Relaxed structures: amorphous Al61Si39 oxynitride with 16% N

A learned potential made each cell by melting and quenching, and DFT then relaxed it at 0 K.

A cell of the glass, with its volume free (Al24N10O51Si15), relaxed in r2SCAN+rVV10:
100
Lattice="10.5597 0 0 0 10.5597 0 0 0 10.5597" pbc="T T T"
Al 2.567 8.313 0.057
Si 3.577 0.894 0.194
Si 3.921 5.938 0.335
Si 10.078 7.964 0.33
O 5.153 1.208 0.515
O 10.537 4.808 0.608
O 3.505 9.832 0.633
O 1.029 8.137 0.841
O 6.448 8.575 0.766
O 2.62 1.987 0.863
O 6.316 3.501 0.974
O 3.886 7.449 0.968
O 8.965 7.309 1.319
O 10.142 0.615 1.45
O 3.359 4.973 1.519
Al 4.805 8.872 1.521
Si 6.093 1.953 1.643
O 7.58 1.405 1.795
Si 7.459 7.703 1.809
O 6.672 6.317 1.965
Si 10.284 4.373 2.195
O 8.683 4.254 2.262
Al 6.983 4.654 2.259
Al 1.836 2.051 2.42
O 0.174 2.797 2.435
Al 9.157 1.579 2.568
Si 2.572 5.054 2.91
O 2.211 0.466 2.965
O 5.278 2.042 3.024
N 0.833 5.358 3.033
O 7.539 8.683 3.045
N 4.444 9.087 3.258
O 2.636 3.449 3.414
O 6.064 4.423 3.777
Si 3.227 10.148 3.801
N 2.928 6.191 4.142
O 8.871 1.67 4.276
Al 5.319 2.957 4.517
O 8.197 5.929 4.485
Al 3.938 7.755 4.546
Al 6.722 8.718 4.544
Si 1.242 6.077 4.572
O 2.361 8.961 4.624
O 5.679 7.25 4.758
Al 6.538 5.736 4.861
O 3.858 0.532 4.985
O 1.481 1.924 5.181
Al 2.423 3.378 5.237
N 0.342 7.303 5.213
Al 9.121 6.997 5.428
O 6.286 10.147 5.382
O 8.204 8.504 5.59
O 10.457 10.352 5.597
O 1.158 4.716 5.686
Al 1 8.89 5.714
Al 8.19 2.137 5.773
O 6.463 2.465 5.802
N 4.103 3.479 5.88
Si 4.856 10.36 6.061
Si 0.932 0.929 6.259
O 4.227 8.832 6.336
Al 8.942 9.8 6.481
O 6.313 5.239 6.578
N 8.987 3.416 6.868
Al 10.374 4.699 6.902
Al 4.533 4.91 7.018
O 1.847 10.232 6.98
O 8.244 0.748 7.062
N 9.17 6.134 7.098
O 3.611 6.348 7.168
O 4.89 0.74 7.329
Al 5.326 2.408 7.269
Al 7.835 4.823 7.383
O 9.94 8.762 7.541
O 0.619 1.691 7.595
Al 3.922 7.908 7.828
Si 9.267 7.423 8.23
Al 9.966 2.636 8.357
O 4.877 3.794 8.362
O 6.697 2.332 8.639
Si 2.045 10.326 8.648
Si 7.698 1.04 8.701
N 0.161 4.305 8.704
O 7.78 7.657 8.765
O 2.496 8.726 8.835
O 5.018 8.172 9.072
O 6.992 10.277 9.141
O 3.185 0.791 9.164
O 7.712 4.708 9.233
N 9.133 1.464 9.522
Al 6.582 8.661 9.495
N 10.172 6.803 9.579
Al 6.087 3.95 9.714
O 0.861 10.55 9.698
Al 9.312 5.073 9.83
Al 1.048 5.49 9.77
O 2.593 6.208 9.934
O 5.234 5.434 10.232
Si 9.977 0.288 10.45
O 9.351 9.325 10.382

A cell of the glass, with its volume free (Al24N10O53Si16), relaxed in r2SCAN+rVV10:
103
Lattice="10.4944 0 0 0 10.4944 0 0 0 10.4944" pbc="T T T"
O 8.28 0.579 0.01
O 5.045 2.634 0.44
Si 8.282 6.685 0.403
Al 4.198 8.63 0.373
N 0.139 4.113 0.525
O 5.813 9.486 0.52
Al 0.86 2.33 0.555
Al 2.427 5.678 0.561
O 6.648 6.232 0.595
N 4.197 6.708 0.649
O 2.465 1.761 0.8
O 1.119 9.526 0.858
Si 3.734 2.572 1.328
Al 8.474 1.896 1.371
O 10.285 1.3 1.661
O 3.006 4.044 1.763
Si 5.513 6.466 1.801
N 9.156 6.393 1.857
O 3.845 9.526 1.927
Si 10.131 4.946 1.99
Si 0.304 10.254 2.027
Al 5.621 9.483 2.299
O 9.582 9.377 2.522
O 7.394 1.706 2.625
O 5.906 7.802 2.617
O 9.38 3.67 2.715
N 1.164 5.404 2.744
O 4.105 1.967 2.831
O 5.343 5.268 2.833
Al 9.173 7.791 3.126
Si 2.15 4.106 3.203
Si 2.847 9.363 3.209
O 2.364 7.872 3.271
O 1.551 10.443 3.255
O 1.294 2.778 3.699
O 6.264 10.243 3.683
Al 1.367 6.719 4.04
Al 9.977 2.917 4.194
O 3.421 4.131 4.248
Al 7.041 1.67 4.282
Si 4.051 2.616 4.318
O 10.317 7.403 4.429
O 3.83 9.785 4.409
Al 5.804 4.909 4.454
O 7.502 5.272 4.535
O 8.119 8.331 4.489
O 10.128 1.168 4.713
O 5.623 2.913 4.751
Al 1.492 1.064 4.944
Si 7.006 9.435 4.894
O 8.206 2.812 5.024
O 3.132 1.796 5.34
N 10.076 4.331 5.42
Si 8.389 4.364 5.517
O 1.882 5.95 5.496
N 7.587 0.391 5.635
O 6.035 8.66 5.931
Al 9.488 7.9 5.959
Si 3.654 9.653 6.028
O 5.27 5.405 6.104
O 2.064 10.164 6.132
Si 9.351 0.594 6.204
Si 0.718 5.194 6.337
O 9.862 9.556 6.334
O 3.564 8.134 6.47
O 4.62 0.206 6.861
O 0.367 1.334 6.885
Al 4.459 6.775 6.933
O 7.707 4.652 7.023
O 10.222 6.403 6.953
O 8.159 7.518 7.159
Al 6.811 0.754 7.37
Al 5.833 4.069 7.386
O 3.998 3.587 7.484
N 1.462 4.242 7.505
Al 6.706 8.349 7.515
Al 4.081 1.781 7.578
O 8.593 1.091 7.676
Al 1.372 0.052 7.764
Al 8.703 5.989 7.837
N 5.973 2.222 8.05
Al 0.809 2.63 8.067
O 2.444 1.478 8.187
Si 2.9 4.545 8.27
O 3.625 6.005 8.265
O 5.644 7.261 8.302
O 6.841 9.803 8.445
O 9.659 3.433 8.461
O 0.768 9.242 8.736
O 5.879 4.638 9.091
Al 8.987 1.73 9.25
O 0.28 1.621 9.543
N 8.799 5.744 9.598
Al 5.122 6.13 9.577
O 3.094 9.038 9.67
Al 6.284 3.031 9.784
Si 9.319 4.179 9.896
O 2.778 4.377 9.868
Si 1.542 8.629 10.013
Al 7.358 9.657 10.144
N 8.089 3.039 10.402
O 1.475 7.058 10.442
O 8.225 8.225 10.471

A cell of the glass, with its volume free (Al24N10O51Si15), relaxed in r2SCAN+rVV10:
100
Lattice="10.4231 0 0 0 10.4231 0 0 0 10.4231" pbc="T T T"
O 1.109 0.347 0.171
Al 0.522 9.152 0.188
N 3.764 6.526 0.319
O 7.393 3.313 0.403
Al 3.35 8.289 0.477
Si 7.437 7.239 0.613
O 8.961 6.813 0.735
Al 4.235 0.723 1.023
Al 5.335 5.983 0.976
O 2.729 4.278 1.382
O 8.698 10.305 1.407
O 3.141 1.992 1.629
Al 1.467 2.928 1.565
O 10.348 3.922 1.652
O 0.609 8.284 1.7
O 5.455 4.481 1.797
O 6.542 6.984 2.038
Al 6.992 3.521 2.142
Al 9.977 6.966 2.069
Al 4.124 3.376 2.339
O 3.007 8.58 2.25
O 5.794 2.316 2.685
N 4.768 10.405 2.666
O 8.066 4.871 2.843
Al 8.66 0.705 2.941
O 0.817 1.985 2.902
O 8.484 2.496 2.875
O 0.704 6.007 2.913
Si 9.497 3.822 2.999
Al 1.909 7.372 2.994
O 3.256 6.288 3.293
O 8.933 7.571 3.425
Al 7.521 6.492 3.464
Si 3.603 9.54 3.493
Si 5.758 0.931 3.61
O 7.231 0.326 3.826
O 10.055 10.372 3.842
O 2.291 10.41 3.968
Si 1.013 0.934 4.08
N 3.918 3.776 4.142
O 10.084 4.218 4.431
Si 3.467 5.358 4.544
O 1.006 7.756 4.534
Al 9.957 8.697 4.469
Al 0.521 5.796 4.74
O 4.017 8.636 4.744
N 5.037 1.338 5.149
O 7.116 6.599 5.155
Si 4.699 3.024 5.438
O 0.837 1.584 5.527
O 2.074 5.22 5.468
O 4.495 6.08 5.611
N 6.208 3.766 5.838
O 9.076 8.793 5.965
O 9.814 6.131 6.139
Al 6.109 5.589 6.329
Al 8.349 7.141 6.341
Al 4.603 8.052 6.295
Si 5.767 0.52 6.474
O 5.824 9.361 6.549
O 7.22 1.229 6.691
O 8.864 3.118 6.742
Al 0.103 2.35 6.85
O 3.737 3.345 6.847
Si 7.214 2.858 6.872
Al 2.464 4.72 7.233
Al 9.415 4.778 7.208
O 7.687 5.42 7.405
O 5.594 7.01 7.459
N 0.769 3.965 7.64
O 0.719 8.508 7.552
O 3.354 8.824 7.601
Al 9.521 8.995 7.743
O 4.864 1.002 7.787
O 2.461 6.399 7.795
O 8.188 7.844 7.961
Si 2.058 7.892 8.137
O 0.106 1.171 8.166
N 6.585 3.199 8.453
Al 4.166 2.631 8.556
Al 3.783 10.274 8.621
O 2.706 1.382 8.75
Al 6.629 7.575 8.747
O 9.273 4.584 9.135
O 3.369 4.182 9.152
Al 7.469 4.677 9.246
Si 0.427 4.204 9.324
Si 1.18 1.337 9.357
O 9.488 9.454 9.535
O 7.49 0.858 9.691
Si 6.656 2.226 9.832
O 1.847 8.233 9.771
O 1.246 5.401 10.027
N 6.63 6.115 10.012
O 0.929 2.807 10.115
O 5.074 1.997 10.233
N 7.022 8.668 10.263
N 4.093 9.781 10.282
Si 2.841 5.168 10.417
Si 8.099 9.949 10.384

A cell of the glass, with its volume free (Al23N9O51Si15), relaxed in r2SCAN+rVV10:
98
Lattice="10.5305 0 0 0 10.5305 0 0 0 10.5305" pbc="T T T"
O 9.828 0.868 0.247
O 1.336 6.239 0.216
Al 6.559 9.915 0.359
O 4.802 10.392 0.444
O 5.522 3.506 0.507
O 2.927 8.715 0.515
O 7.89 8.488 0.593
N 0.303 8.721 0.664
O 3.314 2.352 0.808
O 1.049 4 0.942
Si 1.674 7.778 0.855
Al 0.499 10.46 0.978
O 7.568 4.766 1.262
Al 3.611 0.663 1.43
Si 1.353 5.496 1.836
N 1.733 0.814 1.947
Al 2.032 2.925 1.896
O 5.657 7.74 1.947
O 6.993 10.176 2.13
O 1.929 7.047 2.304
Al 7.369 8.352 2.396
O 2.692 4.659 2.511
O 7.124 2.528 2.7
Si 7.018 4.119 2.668
O 10.512 5.344 2.727
O 8.575 7.154 2.67
O 4.536 1.026 2.894
Al 6.374 1.041 3.009
O 5.593 4.711 3.08
Si 5.124 7.89 3.448
Si 9.206 5.947 3.465
Si 1.241 1.033 3.594
O 1.683 2.67 3.646
Al 4.027 5.039 3.601
O 8.083 4.711 3.847
O 4.043 9.089 3.832
O 10.256 0.94 4.047
O 4.071 6.758 4.107
O 6.565 8.276 4.115
O 2.22 0.117 4.503
Al 4.242 0.251 4.477
O 1.113 7.788 4.683
Al 2.788 8.028 4.661
O 6.1 0.785 4.76
O 3.576 4.09 5.044
O 9.54 6.322 4.974
Al 1.718 3.722 5.158
O 1.327 5.34 5.601
Si 0.433 6.705 5.677
Al 10.014 1.289 5.807
O 8.327 1.802 5.838
Al 7.506 4.741 5.824
N 6.132 3.399 5.934
Al 6.916 7.999 5.888
Si 6.73 1.774 5.954
O 6.956 6.307 6.022
O 3.868 0.487 6.112
N 0.918 2.48 6.237
Al 2.068 10.376 6.345
Si 4.55 3.883 6.407
O 5.321 8.405 6.436
O 2.796 8.661 6.382
O 8.181 9.024 6.398
O 0.235 10.279 6.469
O 8.779 4.606 7.079
Al 9.728 8.969 7.102
O 3.524 2.792 7.167
N 10.514 7.297 7.202
O 4.59 5.184 7.334
O 6.146 1.193 7.4
Si 4.098 8.432 7.431
Si 1.875 2.335 7.609
Al 4.222 0.972 7.757
O 2.264 0.776 7.91
Al 9.525 6.022 8.016
O 9.392 1.718 8.284
O 4.148 9.813 8.378
Al 9.125 3.484 8.452
N 3.866 7.361 8.714
Si 4.442 5.782 8.892
O 9.402 9.607 8.878
Al 6.54 1.939 8.99
O 1.516 2.941 9.015
O 10.305 4.759 9.012
O 4.74 2.021 9.224
N 7.537 3.39 9.334
O 8.647 6.984 9.277
Si 9.058 0.617 9.4
N 3.394 4.644 9.696
N 6.004 5.785 9.705
O 6.01 8.677 9.715
O 7.418 0.587 9.813
Al 1.423 4.539 9.766
Al 6.982 7.27 9.9
Al 4.251 8.861 9.91
Si 4.146 3.236 10.229
Al 9.407 8.329 10.188
Si 6.742 4.411 10.397

A cell of the glass, with its volume free (Al24N10O51Si15), relaxed in r2SCAN+rVV10:
100
Lattice="10.3245 0 0 0 10.3245 0 0 0 10.3245" pbc="T T T"
O 7.58 4.147 0.064
N 1.337 7.694 0.094
O 6.739 7.121 0.225
Al 10.04 8.525 0.382
Al 3.954 1.715 0.681
O 2.638 2.902 0.652
O 2.059 5.141 0.885
O 4.699 9.384 0.908
Si 6.45 3.244 0.966
Si 0.775 0.914 1.117
Si 2.154 6.729 1.212
O 7.529 9.794 1.187
O 10.079 10.014 1.251
O 3.745 6.946 1.428
O 5.737 4.739 1.458
O 9.8 4.943 1.496
Al 7.337 8.043 1.522
O 9.065 7.556 1.567
Al 0.918 3.816 1.766
O 2.17 0.682 1.939
O 0.091 2.219 1.92
O 7.341 2.309 1.892
Si 4.413 8.321 2.044
O 4.743 1.934 2.26
Al 7.682 0.722 2.458
Al 9.852 6.336 2.542
O 1.288 6.842 2.592
N 5.918 7.799 2.793
Al 5.672 5.832 2.91
O 3.322 8.744 3.151
O 6.187 0.078 3.345
O 0.998 3.882 3.547
O 7.231 5.534 3.595
Al 2.092 0.269 3.677
O 8.951 0.827 3.664
Si 4.968 1.23 3.69
O 0.823 9.248 3.666
Al 10.008 2.364 3.758
O 4.172 5.76 3.811
Al 1.979 7.93 3.969
O 8.122 8.703 3.986
Si 6.51 8.87 4.085
O 9.658 5.842 4.2
O 3.617 0.766 4.362
O 8.737 3.406 4.424
Al 9.588 9.644 4.425
Si 8.328 4.936 4.588
O 0.926 1.371 4.664
O 5.794 2.036 4.83
Al 1.092 4.999 4.948
O 1.511 6.7 5.124
Si 4.214 5.327 5.363
N 5.776 8.959 5.535
O 2.836 4.362 5.643
O 2.516 8.81 5.588
N 5.693 4.575 5.705
Si 5.802 2.977 6.109
Al 4.122 8.438 6.105
O 8.092 5.4 6.23
N 10.163 9.482 6.23
Al 0.477 0.95 6.349
Al 1.12 7.956 6.446
O 0.288 4.612 6.484
N 4.434 6.619 6.502
O 9.424 1.852 6.882
Al 6.324 5.973 6.913
Al 2.728 3.306 7.113
O 9.862 7.144 7.052
O 7.63 10.258 7.076
Si 9.511 5.551 7.179
Si 6.284 9.205 7.233
O 1.889 1.706 7.285
O 4.479 2.786 7.261
O 7.175 7.733 7.327
N 6.837 2.67 7.438
Al 8.902 8.638 7.399
O 4.614 9.339 7.577
Si 8.076 1.524 7.659
O 1.993 6.93 7.751
Al 3.773 6.044 8.159
O 1.795 9.357 8.287
Si 5.588 3.309 8.546
N 2.837 4.455 8.539
N 5.624 5.113 8.547
Al 2.132 0.684 8.74
O 9.082 5.336 8.692
Si 2.165 7.959 8.983
O 6.362 9.54 9.018
O 3.781 7.645 9.245
O 9.08 8.894 9.225
O 8.253 1.326 9.254
Al 4.647 9.377 9.452
O 3.655 0.595 9.588
Al 7.834 10.077 9.797
O 0.956 1.124 9.876
Si 2.104 4.025 9.923
O 0.516 3.689 9.976
N 5.402 2.635 10.089
Al 9.299 4.469 10.162
Al 6.386 5.538 10.164

A cell of the glass, with its volume free (Al24N10O51Si15), relaxed in r2SCAN+rVV10:
100
Lattice="10.5848 0 0 0 10.5848 0 0 0 10.5848" pbc="T T T"
O 5.739 4.834 0.007
O 4.668 7.355 0.007
Al 8.746 8.343 0.096
Al 4.25 5.698 0.385
N 10.551 8.673 0.426
O 8.084 7.01 0.928
O 3.184 9.464 0.916
Al 10.084 0.013 1.012
O 5.935 9.42 0.983
O 9.659 1.733 1.065
Si 4.49 8.519 1.087
O 7.036 2.191 1.182
Al 0.353 2.986 1.168
O 8.319 9.876 1.155
O 10.392 4.526 1.614
O 4.476 2.37 1.78
O 3.493 5.027 2.007
O 1.635 7.478 2.138
Si 0.286 8.268 2.088
Si 5.941 2.028 2.308
O 1.614 2.308 2.329
Al 3.214 3.286 2.412
Si 8.116 7.077 2.505
O 4.364 7.721 2.492
Si 7.112 9.892 2.454
N 0.192 9.934 2.73
O 5.905 0.431 2.786
Al 2.48 6.207 2.889
O 9.76 7.302 2.882
O 7.173 8.288 3.029
O 8.104 5.59 3.14
Al 10.068 5.089 3.164
Al 1.386 0.83 3.424
O 1.222 5.132 3.724
N 8.051 0.042 3.771
N 6.362 2.839 3.862
O 3.409 3.414 4.146
Al 7.591 4.199 4.076
Si 9.637 10.22 4.06
O 9.336 3.754 4.204
Al 4.581 7.68 4.189
O 10.416 1.031 4.47
O 2.899 6.983 4.481
O 5.573 6.33 4.582
N 2.619 0.591 4.685
Al 7.034 1.24 4.795
Al 1.948 4.048 4.93
O 4.745 9.204 4.919
Al 4.798 2.889 5.183
O 9.842 9.036 5.153
Al 9.818 2.477 5.347
Si 4.03 10.546 5.377
O 5.301 1.092 5.462
O 0.931 2.839 5.605
O 7.444 4.935 5.71
Si 2.154 6.58 5.917
Si 5.978 5.73 6.009
O 0.529 6.643 5.969
N 8.173 2.03 6.233
Al 2.024 1.472 6.299
N 2.503 5.034 6.325
N 5.149 4.309 6.431
O 3.43 2.562 6.568
Si 9.756 8.922 6.763
O 2.829 7.659 6.923
Al 7.735 3.703 7.015
O 6.202 6.941 7.047
N 3.316 10.368 6.984
Si 3.624 4.102 7.143
Al 10.197 5.968 7.292
O 9.113 7.47 7.332
O 0.671 9.046 7.343
O 8.827 10.064 7.344
O 9.37 4.39 7.397
Si 2.265 9.067 7.412
O 1.009 1.234 7.667
Al 8.486 1.069 7.922
Al 7.444 7.36 8.158
O 6.833 3.584 8.481
Si 3.777 0.012 8.653
O 3.182 4.158 8.685
O 0.523 5.427 8.746
O 9.41 2.157 8.935
O 5.219 10.058 8.93
O 2.609 9.284 9.012
Al 9.916 3.856 9.106
O 7.744 5.968 9.069
Al 1.442 1.611 9.297
O 3.195 1.289 9.365
O 7.624 8.651 9.358
O 7.532 0.799 9.479
Si 1.856 4.716 9.499
Si 7.067 4.65 9.703
N 0.995 3.298 10.011
Al 6.583 9.986 9.952
O 8.473 3.962 10.329
O 2.553 5.781 10.428
O 0.92 0.385 10.51
Al 8.256 2.138 10.522
Al 1.729 9.386 10.557
